Relaxed structures: P-6m2 WC(10-10) on P212121 As2O5(100)

9 cells of WC(10-10) on 1 of As2O5(100), with [0001] along [010]; the film is strained by −0.2% and −0.7% in the plane and +0.3% along its normal. The learned potential PET-MAD placed the film on the substrate, for up to three pairs of terminations. DFT then relaxed up to 6 Å on each side of the interface, with the rest of the substrate held and the rest of the film rigid, and the same atoms of each slab alone.

The interface (32 As, 45 C, 80 O and 45 W atoms), relaxed in r2SCAN+rVV10:
202
Lattice="8.477 0 0 0 8.6553 0 0 0 44.8" pbc="T T F"
O 7.46 2.212 6.57
O 1.593 1.236 7.465
O 4.351 1.168 7.517
O 1.888 8.498 7.665
As 8.322 1.661 7.805
As 5.561 5.019 7.837
O 4.284 3.909 8.433
O 8.014 0.108 8.531
As 4.475 2.191 8.743
O 4.971 6.494 8.791
O 6.882 4.634 8.913
O 0.086 2.736 9.138
As 1.028 7.979 9.164
O 6.08 2.087 9.404
O 2.28 6.628 9.419
O 8.324 6.819 9.749
O 3.3 2.152 10.025
As 3.882 6.777 10.04
As 7.144 3.337 10.128
O 1.429 0.397 10.408
O 4.11 8.427 10.387
O 8.43 4.377 11.003
O 5.777 3.91 11.173
As 2.971 0.901 11.277
As 8.202 6.02 11.256
O 7.524 2.022 11.355
O 4.021 5.786 11.398
O 6.591 6.431 11.613
O 1.916 2.174 12.082
O 4.447 1.439 12.196
O 0.958 6.446 12.299
As 5.522 5.154 12.412
As 0.282 1.867 12.475
O 2.687 8.304 12.552
O 0.039 0.206 12.754
O 4.277 4.122 13.238
O 6.922 4.696 13.446
As 4.519 2.456 13.536
O 5.162 6.545 13.622
As 1.291 7.803 13.565
O 0.182 2.88 13.806
O 6.151 2.177 13.956
O 2.326 6.505 14.353
O 8.294 7.207 14.503
O 3.315 2.217 14.687
As 7.186 3.476 14.744
As 3.958 6.784 14.773
O 1.555 0.368 14.863
O 4.2 8.449 15.072
O 8.438 4.534 15.555
O 5.794 3.959 15.764
As 2.948 0.852 15.882
O 7.553 2.111 15.94
As 8.197 6.199 15.854
O 4.056 5.776 16.124
O 6.565 6.478 16.274
O 1.912 2.151 16.671
O 4.421 1.448 16.82
O 0.924 6.438 17.004
As 0.28 1.872 17.09
As 5.529 5.18 17.062
O 2.683 8.287 17.18
O 0.039 0.206 17.389
O 4.277 4.122 17.873
O 6.922 4.696 18.081
As 4.519 2.456 18.171
As 1.291 7.803 18.2
O 5.162 6.545 18.258
O 0.182 2.88 18.441
O 6.151 2.177 18.591
O 2.326 6.505 18.988
O 8.294 7.207 19.138
O 3.315 2.217 19.322
As 7.186 3.476 19.38
As 3.958 6.784 19.408
O 1.555 0.368 19.498
O 4.2 8.449 19.707
O 8.431 4.552 20.179
O 5.807 4.017 20.39
As 2.949 0.845 20.497
As 8.207 6.207 20.499
O 7.541 2.132 20.595
O 4.114 5.892 20.84
O 6.612 6.527 21.029
O 1.901 2.124 21.283
O 4.393 1.44 21.414
O 0.981 6.391 21.611
As 0.284 1.804 21.69
As 5.568 5.19 21.756
O 2.718 8.275 21.788
O 0.055 0.137 21.908
O 4.33 4.113 22.5
As 4.564 2.437 22.746
O 6.956 4.642 22.729
As 1.328 7.776 22.765
O 0.222 2.704 23.109
O 6.11 2.031 23.194
O 5.194 6.42 23.219
O 2.407 6.53 23.645
O 8.338 7.216 23.738
O 1.528 0.38 24.024
O 3.388 2.345 23.96
As 7.295 3.407 24.012
As 3.968 6.867 24.284
O 4.151 8.549 24.519
O 0.3 4.621 24.735
As 2.788 1.039 25.054
As 0.017 6.208 25.073
O 4.149 6.044 25.818
O 7.041 6.631 25.95
O 1.344 6.739 26.071
O 6.405 4.023 26.388
C 4.096 6.424 27.287
C 6.985 6.452 27.398
C 6.891 3.585 27.523
C 1.271 6.482 27.491
C 1.281 0.663 27.631
C 4.093 0.654 27.613
C 6.916 0.681 27.613
C 4.095 3.535 27.665
C 1.249 3.59 27.653
W 8.345 2.107 28.244
W 2.693 4.983 28.236
W 5.516 4.99 28.225
W 5.521 7.909 28.217
W 2.687 2.132 28.288
W 5.49 2.097 28.285
W 8.373 4.999 28.283
W 2.7 7.924 28.266
W 8.346 7.943 28.297
C 6.925 2.13 29.936
C 1.276 5.023 29.942
C 4.101 5.021 29.916
C 6.919 5.017 29.928
C 4.106 7.885 29.923
C 6.921 7.887 29.936
C 1.274 2.124 29.956
C 4.097 2.121 29.967
C 1.272 7.89 29.96
W 2.689 0.673 30.789
W 5.515 0.675 30.78
W 8.336 0.68 30.786
W 2.69 3.571 30.785
W 5.514 3.573 30.781
W 8.339 3.571 30.783
W 2.688 6.452 30.774
W 5.513 6.45 30.768
W 8.337 6.451 30.786
C 1.274 0.68 32.461
C 4.1 0.68 32.461
C 6.926 0.68 32.461
C 1.274 3.566 32.461
C 4.1 3.566 32.461
C 6.926 3.566 32.461
C 1.274 6.451 32.461
C 4.1 6.451 32.461
C 6.926 6.451 32.461
W 2.687 2.123 33.304
W 5.513 2.123 33.304
W 8.339 2.123 33.304
W 2.687 5.008 33.304
W 5.513 5.008 33.304
W 8.339 5.008 33.304
W 2.687 7.893 33.304
W 5.513 7.893 33.304
W 8.339 7.893 33.304
C 1.27 2.123 34.982
C 4.095 2.123 34.982
C 6.921 2.123 34.982
C 1.27 5.008 34.982
C 4.095 5.008 34.982
C 6.921 5.008 34.982
C 1.27 7.893 34.982
C 4.095 7.893 34.982
C 6.921 7.893 34.982
W 2.686 0.68 35.841
W 5.511 0.68 35.841
W 8.337 0.68 35.841
W 2.686 3.566 35.841
W 5.511 3.566 35.841
W 8.337 3.566 35.841
W 2.686 6.451 35.841
W 5.511 6.451 35.841
W 8.337 6.451 35.841
C 1.271 0.68 37.546
C 4.097 0.68 37.546
C 6.922 0.68 37.546
C 1.271 3.565 37.546
C 4.097 3.565 37.546
C 6.922 3.565 37.546
C 1.271 6.45 37.546
C 4.097 6.45 37.546
C 6.922 6.45 37.546
W 2.685 2.123 38.282
W 5.511 2.123 38.282
W 8.336 2.123 38.282
W 2.685 5.008 38.282
W 5.511 5.008 38.282
W 8.336 5.008 38.282
W 2.685 7.893 38.282
W 5.511 7.893 38.282
W 8.336 7.893 38.282

The slab of P212121 As2O5(100) alone (32 As and 80 O atoms), relaxed in r2SCAN+rVV10:
112
Lattice="8.477 0 0 0 8.6553 0 0 0 33.6" pbc="T T F"
O 7.46 2.212 6.908
O 1.593 1.236 7.803
O 4.351 1.168 7.855
O 1.888 8.498 8.003
As 8.322 1.661 8.143
As 5.561 5.019 8.175
O 4.284 3.909 8.771
O 8.014 0.108 8.869
As 4.475 2.191 9.081
O 4.971 6.494 9.129
O 6.882 4.634 9.251
O 0.086 2.736 9.476
As 1.028 7.979 9.502
O 6.08 2.087 9.742
O 2.28 6.628 9.757
O 8.324 6.819 10.087
O 3.3 2.152 10.363
As 3.882 6.777 10.378
As 7.144 3.337 10.466
O 1.429 0.397 10.746
O 4.11 8.427 10.725
O 8.43 4.377 11.341
O 5.777 3.91 11.511
As 2.971 0.901 11.615
As 8.202 6.02 11.594
O 7.524 2.022 11.693
O 4.021 5.786 11.736
O 6.591 6.431 11.951
O 1.916 2.174 12.42
O 4.447 1.439 12.534
O 0.958 6.446 12.637
As 0.282 1.867 12.813
As 5.522 5.154 12.75
O 2.687 8.304 12.89
O 0.039 0.206 13.092
O 4.277 4.122 13.575
O 6.922 4.696 13.784
As 4.519 2.456 13.874
As 1.291 7.803 13.903
O 5.162 6.545 13.96
O 0.182 2.88 14.144
O 6.151 2.177 14.294
O 2.326 6.505 14.691
O 8.294 7.207 14.841
O 3.315 2.217 15.025
As 7.186 3.476 15.082
As 3.958 6.784 15.111
O 1.555 0.368 15.201
O 4.2 8.449 15.41
O 8.438 4.534 15.893
O 5.794 3.959 16.102
As 2.948 0.852 16.22
As 8.197 6.199 16.192
O 7.553 2.111 16.278
O 4.056 5.776 16.462
O 6.565 6.478 16.612
O 1.912 2.151 17.009
O 4.421 1.448 17.158
O 0.924 6.438 17.342
As 0.28 1.872 17.428
As 5.529 5.18 17.4
O 2.683 8.287 17.518
O 0.039 0.206 17.727
O 4.277 4.122 18.211
O 6.922 4.696 18.419
As 4.519 2.456 18.509
As 1.291 7.803 18.538
O 5.162 6.545 18.595
O 0.182 2.88 18.779
O 6.151 2.177 18.929
O 2.326 6.505 19.326
O 8.294 7.207 19.476
O 3.315 2.217 19.66
As 7.186 3.476 19.717
As 3.958 6.784 19.746
O 1.555 0.368 19.836
O 4.2 8.449 20.045
O 8.439 4.527 20.478
O 5.784 3.968 20.716
As 8.19 6.181 20.798
As 2.958 0.827 20.873
O 7.525 2.123 20.982
O 4.037 5.763 21.08
O 6.559 6.485 21.193
O 1.886 2.093 21.677
O 4.44 1.458 21.886
O 0.957 6.33 21.907
As 0.272 1.673 22.02
As 5.509 5.215 22.003
O 2.693 8.224 22.095
O 0.041 0.027 22.272
O 7.06 4.688 22.834
O 4.354 4.1 22.887
As 1.331 7.639 23.144
As 4.585 2.455 23.239
O 5.188 6.468 23.25
O 0.143 2.44 23.543
O 6.187 2.284 23.829
O 2.405 6.402 23.863
As 7.451 3.631 24.097
O 8.378 7.037 24.122
O 1.598 0.271 24.366
O 3.509 2.156 24.498
As 4.008 6.505 24.528
O 0.478 4.425 24.69
O 4.203 8.222 24.852
As 2.919 0.671 25.437
As 0.159 5.957 25.451
O 6.549 4.146 25.551
O 4.135 5.494 25.757
O 6.919 5.519 25.874
O 1.056 6.513 26.659

The strained slab of P-6m2 WC(10-10) alone (45 C and 45 W atoms), relaxed in r2SCAN+rVV10:
90
Lattice="8.477 0 0 0 8.6553 0 0 0 24" pbc="T T F"
C 1.376 0.526 6.669
C 4.202 0.526 6.669
C 7.027 0.526 6.669
C 1.376 3.411 6.669
C 4.202 3.411 6.669
C 7.027 3.411 6.669
C 1.376 6.296 6.669
C 4.202 6.296 6.669
C 7.027 6.296 6.669
W 2.788 1.968 7.287
W 5.614 1.968 7.287
W 8.44 1.968 7.287
W 2.788 4.853 7.287
W 5.614 4.853 7.287
W 8.44 4.853 7.287
W 2.788 7.738 7.287
W 5.614 7.738 7.287
W 8.44 7.738 7.287
C 1.376 1.968 8.995
C 4.202 1.968 8.995
C 7.027 1.968 8.995
C 1.376 4.853 8.995
C 4.202 4.853 8.995
C 7.027 4.853 8.995
C 1.376 7.738 8.995
C 4.202 7.738 8.995
C 7.027 7.738 8.995
W 2.788 0.525 9.825
W 5.614 0.525 9.825
W 8.44 0.525 9.825
W 2.788 3.41 9.825
W 5.614 3.411 9.825
W 8.44 3.411 9.825
W 2.788 6.296 9.825
W 5.614 6.296 9.825
W 8.44 6.296 9.825
C 1.376 0.525 11.504
C 4.201 0.525 11.504
C 7.027 0.525 11.504
C 1.376 3.411 11.504
C 4.201 3.411 11.504
C 7.027 3.411 11.504
C 1.376 6.296 11.504
C 4.201 6.296 11.504
C 7.027 6.296 11.504
W 2.789 1.968 12.348
W 5.614 1.968 12.348
W 8.44 1.968 12.348
W 2.789 4.853 12.348
W 5.614 4.853 12.348
W 8.44 4.853 12.348
W 2.789 7.738 12.348
W 5.614 7.738 12.348
W 8.44 7.738 12.348
C 1.371 1.968 14.025
C 4.197 1.968 14.025
C 7.022 1.968 14.025
C 1.371 4.853 14.025
C 4.197 4.853 14.025
C 7.022 4.853 14.025
C 1.371 7.738 14.025
C 4.197 7.738 14.025
C 7.022 7.738 14.025
W 2.787 0.525 14.884
W 5.613 0.525 14.884
W 8.438 0.525 14.884
W 2.787 3.411 14.884
W 5.613 3.411 14.884
W 8.438 3.411 14.884
W 2.787 6.296 14.884
W 5.613 6.296 14.884
W 8.438 6.296 14.884
C 1.372 0.525 16.589
C 4.198 0.525 16.589
C 7.024 0.525 16.589
C 1.372 3.41 16.589
C 4.198 3.41 16.589
C 7.024 3.41 16.589
C 1.372 6.295 16.589
C 4.198 6.295 16.589
C 7.024 6.295 16.589
W 2.786 1.968 17.326
W 5.612 1.968 17.326
W 8.438 1.968 17.326
W 2.786 4.853 17.326
W 5.612 4.853 17.326
W 8.438 4.853 17.326
W 2.786 7.738 17.326
W 5.612 7.738 17.326
W 8.438 7.738 17.326

The interface (32 As, 45 C, 80 O and 45 W atoms), relaxed in r2SCAN+rVV10:
202
Lattice="8.477 0 0 0 8.6553 0 0 0 46.08" pbc="T T F"
O 8.243 7.532 6.884
As 7.152 3.604 7.209
O 8.374 4.795 7.716
As 8.109 6.497 8.093
O 7.863 2.22 8.156
O 5.812 4.053 8.296
O 6.463 6.48 8.709
O 4.455 1.481 9.111
O 2.019 0.059 9.276
O 1.855 1.462 9.421
O 0.737 6.538 9.415
As 0.133 1.795 9.619
As 5.693 5.181 9.663
O 8.089 0.258 10.078
O 4.34 4.175 10.283
As 4.524 2.396 10.424
O 4.891 6.612 10.42
As 1.076 7.853 10.627
O 6.987 4.863 10.714
O 0.18 3.012 10.788
O 6.204 2.307 10.941
O 2.277 6.564 11.261
O 8.23 7.183 11.645
O 3.416 2.224 11.727
As 3.874 6.798 11.771
O 1.51 0.391 11.924
As 7.193 3.47 11.872
O 4.178 8.437 12.08
O 8.459 4.493 12.711
As 2.953 0.875 12.902
O 5.804 3.92 12.887
O 7.585 2.065 12.966
As 8.188 6.153 12.966
O 4.058 5.778 13.09
O 6.565 6.478 13.333
O 1.912 2.151 13.73
O 4.421 1.448 13.88
As 0.28 1.872 14.15
As 5.529 5.18 14.121
O 0.924 6.438 14.064
O 2.683 8.287 14.24
O 0.039 0.206 14.449
O 4.277 4.122 14.932
O 6.922 4.696 15.141
As 4.519 2.456 15.231
O 5.162 6.545 15.317
As 1.291 7.803 15.259
O 0.182 2.88 15.501
O 6.151 2.177 15.651
O 2.326 6.505 16.047
O 8.294 7.207 16.198
O 3.315 2.217 16.381
As 7.186 3.476 16.439
As 3.958 6.784 16.467
O 1.555 0.368 16.557
O 4.2 8.449 16.766
O 8.438 4.534 17.25
O 5.794 3.959 17.459
As 8.197 6.199 17.548
As 2.948 0.852 17.577
O 7.553 2.111 17.634
O 4.056 5.776 17.818
O 6.565 6.478 17.968
O 1.912 2.151 18.365
O 4.421 1.448 18.515
O 0.924 6.438 18.699
As 0.28 1.872 18.785
As 5.529 5.18 18.756
O 2.683 8.287 18.875
O 0.039 0.206 19.084
O 4.277 4.122 19.567
O 6.922 4.696 19.776
As 4.519 2.456 19.866
As 1.291 7.803 19.895
O 5.162 6.545 19.952
O 0.182 2.88 20.136
O 6.151 2.177 20.286
O 2.329 6.523 20.697
O 8.288 7.252 20.85
O 3.317 2.25 21.013
As 7.167 3.462 21.09
As 3.966 6.79 21.107
O 1.564 0.36 21.192
O 4.19 8.456 21.418
O 8.374 4.593 21.859
O 5.715 3.968 21.996
As 7.978 6.219 22.123
As 2.941 0.92 22.18
O 7.543 2.17 22.344
O 3.99 5.755 22.449
O 6.378 6.565 22.471
O 1.858 2.098 23
O 4.381 1.423 23.217
As 5.475 5.116 23.365
O 0.566 6.376 23.471
O 2.694 8.27 23.512
O 8.457 0.163 23.618
As 0.22 1.958 23.579
O 4.164 4.035 24.175
As 1.244 7.776 24.232
O 6.76 4.742 24.344
As 4.551 2.422 24.589
O 4.941 6.617 24.614
O 0.137 2.674 25.015
O 2.072 6.464 25.241
O 5.751 1.995 25.577
O 3.008 2.145 25.555
As 3.713 6.565 25.702
O 1.158 0.052 25.828
O 3.829 8.224 26.424
As 2.559 0.799 26.462
O 3.906 5.395 26.874
C 2.388 1.089 28.287
C 8.062 1.082 28.491
C 2.366 3.934 28.501
C 8.057 3.973 28.53
C 8.055 6.844 28.537
C 2.347 6.885 28.524
C 5.199 1.088 28.567
C 5.244 3.934 28.562
C 5.271 6.881 28.581
W 3.799 5.417 29.016
W 0.965 2.531 29.114
W 3.828 2.547 29.12
W 6.639 2.517 29.126
W 0.972 5.408 29.118
W 6.644 5.405 29.135
W 0.963 8.285 29.137
W 3.829 8.273 29.12
W 6.64 8.308 29.132
C 2.393 2.518 30.813
C 5.221 2.529 30.848
C 8.043 2.529 30.837
C 2.406 5.407 30.802
C 5.207 5.407 30.811
C 8.04 5.407 30.841
C 2.397 8.297 30.814
C 5.216 8.291 30.848
C 8.044 8.29 30.846
W 0.982 1.082 31.66
W 3.806 1.081 31.658
W 6.633 1.083 31.667
W 0.984 3.962 31.659
W 3.804 3.965 31.654
W 6.631 3.966 31.664
W 3.805 6.849 31.653
W 6.63 6.85 31.663
W 0.985 6.852 31.66
C 2.393 1.08 33.337
C 5.218 1.08 33.337
C 8.044 1.08 33.337
C 2.393 3.965 33.337
C 5.218 3.965 33.337
C 8.044 3.965 33.337
C 2.393 6.851 33.337
C 5.218 6.851 33.337
C 8.044 6.851 33.337
W 0.98 2.523 34.181
W 3.806 2.523 34.181
W 6.631 2.523 34.181
W 0.98 5.408 34.181
W 3.806 5.408 34.181
W 6.631 5.408 34.181
W 0.98 8.293 34.181
W 3.806 8.293 34.181
W 6.631 8.293 34.181
C 2.388 2.523 35.858
C 5.214 2.523 35.858
C 8.039 2.523 35.858
C 2.388 5.408 35.858
C 5.214 5.408 35.858
C 8.039 5.408 35.858
C 2.388 8.293 35.858
C 5.214 8.293 35.858
C 8.039 8.293 35.858
W 0.979 1.08 36.718
W 3.804 1.08 36.718
W 6.63 1.08 36.718
W 0.979 3.965 36.718
W 3.804 3.965 36.718
W 6.63 3.965 36.718
W 0.979 6.851 36.718
W 3.804 6.851 36.718
W 6.63 6.851 36.718
C 2.389 1.08 38.422
C 5.215 1.08 38.422
C 8.041 1.08 38.422
C 2.389 3.965 38.422
C 5.215 3.965 38.422
C 8.041 3.965 38.422
C 2.389 6.85 38.422
C 5.215 6.85 38.422
C 8.041 6.85 38.422
W 0.978 2.522 39.159
W 3.803 2.522 39.159
W 6.629 2.522 39.159
W 0.978 5.407 39.159
W 3.803 5.407 39.159
W 6.629 5.407 39.159
W 0.978 8.293 39.159
W 3.803 8.293 39.159
W 6.629 8.293 39.159

The slab of P212121 As2O5(100) alone (32 As and 80 O atoms), relaxed in r2SCAN+rVV10:
112
Lattice="8.477 0 0 0 8.6553 0 0 0 33.6" pbc="T T F"
O 8.243 7.532 6.631
As 7.152 3.604 6.956
O 8.374 4.795 7.464
As 8.109 6.497 7.84
O 7.863 2.22 7.904
O 5.812 4.053 8.044
O 6.463 6.48 8.456
O 4.455 1.481 8.858
O 2.019 0.059 9.023
O 1.855 1.462 9.168
O 0.737 6.538 9.162
As 0.133 1.795 9.366
As 5.693 5.181 9.411
O 8.089 0.258 9.825
O 4.34 4.175 10.031
As 4.524 2.396 10.171
O 4.891 6.612 10.168
As 1.076 7.853 10.375
O 0.18 3.012 10.535
O 6.987 4.863 10.461
O 6.204 2.307 10.688
O 2.277 6.564 11.008
O 8.23 7.183 11.392
O 3.416 2.224 11.474
As 3.874 6.798 11.518
As 7.193 3.47 11.62
O 1.51 0.391 11.671
O 4.178 8.437 11.828
O 8.459 4.493 12.458
As 2.953 0.875 12.649
O 5.804 3.92 12.634
O 7.585 2.065 12.714
As 8.188 6.153 12.713
O 4.058 5.778 12.837
O 6.565 6.478 13.08
O 1.912 2.151 13.477
O 4.421 1.448 13.627
O 0.924 6.438 13.811
As 0.28 1.872 13.897
As 5.529 5.18 13.868
O 2.683 8.287 13.987
O 0.039 0.206 14.196
O 4.277 4.122 14.679
O 6.922 4.696 14.888
As 4.519 2.456 14.978
As 1.291 7.803 15.007
O 5.162 6.545 15.064
O 0.182 2.88 15.248
O 6.151 2.177 15.398
O 2.326 6.505 15.795
O 8.294 7.207 15.945
O 3.315 2.217 16.128
As 7.186 3.476 16.186
As 3.958 6.784 16.215
O 1.555 0.368 16.305
O 4.2 8.449 16.513
O 8.438 4.534 16.997
O 5.794 3.959 17.206
As 2.948 0.852 17.324
As 8.197 6.199 17.296
O 7.553 2.111 17.382
O 4.056 5.776 17.566
O 6.565 6.478 17.715
O 1.912 2.151 18.112
O 4.421 1.448 18.262
O 0.924 6.438 18.446
As 0.28 1.872 18.532
As 5.529 5.18 18.504
O 2.683 8.287 18.622
O 0.039 0.206 18.831
O 4.277 4.122 19.314
O 6.922 4.696 19.523
As 4.519 2.456 19.613
As 1.291 7.803 19.642
O 5.162 6.545 19.699
O 0.182 2.88 19.883
O 6.151 2.177 20.033
O 2.317 6.521 20.474
O 8.293 7.243 20.624
O 3.257 2.282 20.717
As 7.206 3.448 20.818
As 3.962 6.814 20.849
O 1.533 0.399 20.912
O 4.165 8.482 21.065
O 8.452 4.579 21.578
As 2.901 0.947 21.918
O 5.833 3.927 21.855
As 8.156 6.208 21.932
O 7.601 2.05 21.952
O 4.063 5.769 22.189
O 6.559 6.447 22.426
O 4.381 1.472 22.803
O 1.8 2.1 22.851
As 5.486 5.116 23.14
O 2.768 8.234 23.111
As 0.098 1.946 23.341
O 0.69 6.426 23.281
O 0.052 0.156 23.548
O 4.424 3.95 24.004
O 8.229 3.928 24.15
As 1.472 7.825 24.123
As 4.79 2.263 24.247
O 5.188 6.33 24.442
O 7.033 4.321 24.454
O 6.301 1.825 24.669
O 2.321 6.456 24.938
O 3.558 2.004 25.441
O 1.54 0.182 25.571
As 3.927 6.427 25.64
O 4.192 8.132 25.961
As 3.007 0.685 26.506
O 4.01 5.433 26.891

The interface (32 As, 45 C, 80 O and 45 W atoms), relaxed in r2SCAN+rVV10:
202
Lattice="8.477 0 0 0 8.6553 0 0 0 46.08" pbc="T T F"
O 7.435 2.002 6.947
As 2.834 0.745 7.142
O 1.712 1.996 7.745
O 4.303 1.399 7.98
As 0.009 1.765 8.131
O 2.445 8.08 8.286
O 0.004 0.091 8.64
O 4.939 3.959 9.13
O 6.372 4.115 9.105
O 5.036 6.598 9.229
As 4.605 2.241 9.425
O 0.029 2.788 9.515
As 1.27 7.916 9.603
O 6.098 1.767 10.036
O 2.282 6.561 10.22
O 8.32 7.013 10.203
O 3.285 2.226 10.47
As 4.028 6.773 10.46
As 7.109 3.267 10.59
O 1.482 0.466 10.792
O 4.093 8.481 10.86
O 8.382 4.468 11.225
As 8.205 6.095 11.648
O 5.803 3.841 11.679
As 2.973 0.867 11.761
O 7.619 2.04 11.806
O 4.104 5.807 11.887
O 6.595 6.437 12.061
O 1.949 2.167 12.558
O 4.442 1.444 12.664
O 0.915 6.415 12.785
As 5.521 5.169 12.87
As 0.323 1.861 12.968
O 2.675 8.29 13.027
O 0.039 0.206 13.227
O 4.277 4.122 13.711
O 6.922 4.696 13.92
As 4.519 2.456 14.009
As 1.291 7.803 14.038
O 5.162 6.545 14.096
O 0.182 2.88 14.279
O 6.151 2.177 14.429
O 2.326 6.505 14.826
O 8.294 7.207 14.976
O 3.315 2.217 15.16
As 7.186 3.476 15.217
As 3.958 6.784 15.246
O 1.555 0.368 15.336
O 4.2 8.449 15.545
O 8.438 4.534 16.028
O 5.794 3.959 16.237
As 8.197 6.199 16.327
As 2.948 0.852 16.356
O 7.553 2.111 16.413
O 4.056 5.776 16.597
O 6.565 6.478 16.747
O 1.912 2.151 17.144
O 4.421 1.448 17.294
As 5.529 5.18 17.535
O 0.924 6.438 17.478
As 0.28 1.872 17.564
O 2.683 8.287 17.654
O 0.039 0.206 17.863
O 4.277 4.122 18.346
As 4.519 2.456 18.645
O 6.922 4.696 18.555
O 5.162 6.545 18.731
As 1.291 7.803 18.673
O 0.182 2.88 18.915
O 6.151 2.177 19.064
O 2.326 6.505 19.461
O 8.294 7.207 19.611
O 3.315 2.217 19.795
As 7.186 3.476 19.853
As 3.958 6.784 19.881
O 1.555 0.368 19.971
O 4.2 8.449 20.18
O 8.422 4.538 20.661
O 5.805 3.956 20.882
As 2.957 0.827 21.007
As 8.188 6.202 20.962
O 7.54 2.117 21.071
O 4.025 5.754 21.21
O 6.552 6.466 21.372
O 1.857 2.067 21.8
O 4.356 1.463 21.983
As 0.251 1.641 22.139
As 5.468 5.188 22.141
O 0.886 6.329 22.161
O 2.689 8.153 22.172
O 8.432 0.002 22.34
O 4.352 4.098 23.02
O 6.936 4.749 23.21
As 1.344 7.737 23.292
As 4.421 2.402 23.407
O 5.163 6.531 23.381
O 6.182 2.13 23.581
O 0.166 2.539 23.62
O 2.411 6.392 24.049
As 7.241 3.396 24.177
O 8.277 7.008 24.346
O 1.548 0.266 24.44
As 3.982 6.787 24.585
O 3.534 2.158 24.72
O 0.026 4.252 25.214
O 4.12 5.258 25.595
As 8.391 5.921 25.577
O 4.344 8.006 25.576
O 6.178 3.399 25.686
O 6.733 6.072 26.276
As 5.523 4.804 26.408
O 1.031 6.225 26.768
C 5.268 4.625 28.231
C 5.271 1.751 28.401
C 2.49 4.615 28.449
C 2.448 1.767 28.477
C 8.093 1.764 28.485
C 8.051 4.603 28.471
C 5.257 7.502 28.452
C 2.474 7.554 28.49
C 8.06 7.572 28.51
W 1.025 6.077 28.943
W 1.032 0.312 29.055
W 3.856 0.324 29.055
W 6.673 0.321 29.052
W 1.033 3.212 29.065
W 3.84 3.181 29.05
W 6.702 3.18 29.071
W 3.841 6.097 29.056
W 6.687 6.098 29.063
C 5.267 3.199 30.749
C 2.43 6.085 30.745
C 5.271 6.078 30.745
C 8.102 6.087 30.741
C 2.442 0.309 30.772
C 5.264 0.307 30.762
C 8.096 0.31 30.779
C 2.441 3.197 30.776
C 8.095 3.197 30.785
W 1.03 1.752 31.597
W 3.857 1.755 31.596
W 6.678 1.754 31.6
W 1.03 4.641 31.585
W 3.854 4.639 31.586
W 6.681 4.64 31.588
W 1.029 7.52 31.585
W 3.854 7.52 31.592
W 6.679 7.522 31.593
C 2.442 1.753 33.269
C 5.268 1.753 33.269
C 8.093 1.753 33.269
C 2.442 4.638 33.269
C 5.268 4.638 33.269
C 8.093 4.638 33.269
C 2.442 7.523 33.269
C 5.268 7.523 33.269
C 8.093 7.523 33.269
W 1.029 0.311 34.113
W 3.855 0.311 34.113
W 6.68 0.311 34.113
W 1.029 3.196 34.113
W 3.855 3.196 34.113
W 6.68 3.196 34.113
W 1.029 6.081 34.113
W 3.855 6.081 34.113
W 6.68 6.081 34.113
C 2.437 0.31 35.79
C 5.263 0.31 35.79
C 8.088 0.31 35.79
C 2.437 3.196 35.79
C 5.263 3.196 35.79
C 8.088 3.196 35.79
C 2.437 6.081 35.79
C 5.263 6.081 35.79
C 8.088 6.081 35.79
W 1.028 1.753 36.649
W 3.853 1.753 36.649
W 6.679 1.753 36.649
W 1.028 4.638 36.649
W 3.853 4.638 36.649
W 6.679 4.638 36.649
W 1.028 7.523 36.649
W 3.853 7.523 36.649
W 6.679 7.523 36.649
C 2.438 1.752 38.354
C 5.264 1.752 38.354
C 8.09 1.752 38.354
C 2.438 4.638 38.354
C 5.264 4.638 38.354
C 8.09 4.638 38.354
C 2.438 7.523 38.354
C 5.264 7.523 38.354
C 8.09 7.523 38.354
W 1.027 0.31 39.09
W 3.852 0.31 39.09
W 6.678 0.31 39.09
W 1.027 3.195 39.09
W 3.852 3.195 39.09
W 6.678 3.195 39.09
W 1.027 6.08 39.09
W 3.852 6.08 39.09
W 6.678 6.08 39.09
